Crystal record: Ti6As (P-31m)

Ti6As was modelled from Ti6N (P-31m; itself a constructed crystal) by replacing N by As.

Our DFT code relaxed the cell in r2SCAN, with our DFT code's soft PAW datasets, plane waves to 500 eV, Gaussian smearing of 0.1 eV. A copy was also relaxed with the hybrid HSE06 (our DFT code), PBEsol (our DFT code) and the machine-learned potential PET-OMAD-S.

Computing times, on virtual CPUs of a shared AMD EPYC server
Method | k-points | One run
r2SCAN (our DFT code) | 7×7×6 | 36 s on 1 CPU
r2SCAN (VASP) | 7×7×6 | not given
PBEsol (our DFT code) | 7×7×6 | 24 s on 1 CPU
r2SCAN+rVV10 (VASP) | 7×7×6 | not given
MS0 (VASP) | 7×7×6 | not given
HSE06 (our DFT code) | 6×6×5 | 74 s on 2 CPUs
PET-OMAD-S | n/a | under 1 s on 1 CPU
PBEsol+DMFT (w2dynamics) | 8×8×8 | not given
One run is the wall time to compute the 7-atom cell from scratch, at fixed geometry with those k-points, plus any analysis of its bands, orbitals and charges, which differs between methods. DMFT's k-points and times are for primitive cells, which can have fewer atoms, and one run covers its bands and all the iterations of its loop.

HSE06 tends to make a metal's bands too wide and its moments too large, so a GGA is often nearer to measurement. The density of states is a broadened average over interpolated bands, and can be 20% or more from the value at the Fermi level itself.

The crystal is trigonal, P-31m (No. 162), with a = 5.274 Å, c = 5.386 Å. Its sites are As 1a (0, 0, 0); Ti 6k (0, 0.3520, 0.297).

Formation energy (eV/atom): r2SCAN gives −0.125, HSE06 gives −0.151, PBEsol gives −0.084, PET-OMAD-S gives −0.079
Volume per atom (Å³): r2SCAN gives 18.53, HSE06 gives 18.32, PBEsol gives 17.98, PET-OMAD-S gives 17.93
Bulk modulus (GPa): HSE06 gives 109, PBEsol gives 100, PET-OMAD-S gives 101
Density of states at E_F (states/eV per atom): r2SCAN gives 0.55, HSE06 gives 0.37, PBEsol gives 0.67
Shear modulus (GPa): HSE06 gives 63, PBEsol gives 48, PET-OMAD-S gives 31
Debye temperature from elasticity (K): HSE06 gives 459, PBEsol gives 401, PET-OMAD-S gives 328
Highest phonon at Γ (cm⁻¹): r2SCAN gives 356, HSE06 gives 363, PBEsol gives 360, PET-OMAD-S gives 372

It has no band gap in r2SCAN, and the states at the Fermi level are mainly Ti d. It has none in HSE06 either. The tight-binding model GFN1-xTB has no result, as it relaxes the crystal to another structure. Dynamical mean-field theory (PBEsol+DMFT in w2dynamics; U = 4.6 eV and J = 0.57 eV on Ti d; a static U of 2 eV on As p) describes the paramagnet at 600 K. Such results depend on U and J, and some true Mott insulators stay metals. The paramagnet is a Fermi liquid. It has a mass enhancement of 1.3 and no large unscreened d moment.

At 0 K, r2SCAN finds no imaginary vibration at the zone centre, though PBEsol finds it unstable, with imaginary vibration at the zone centre (down to 41i cm⁻¹).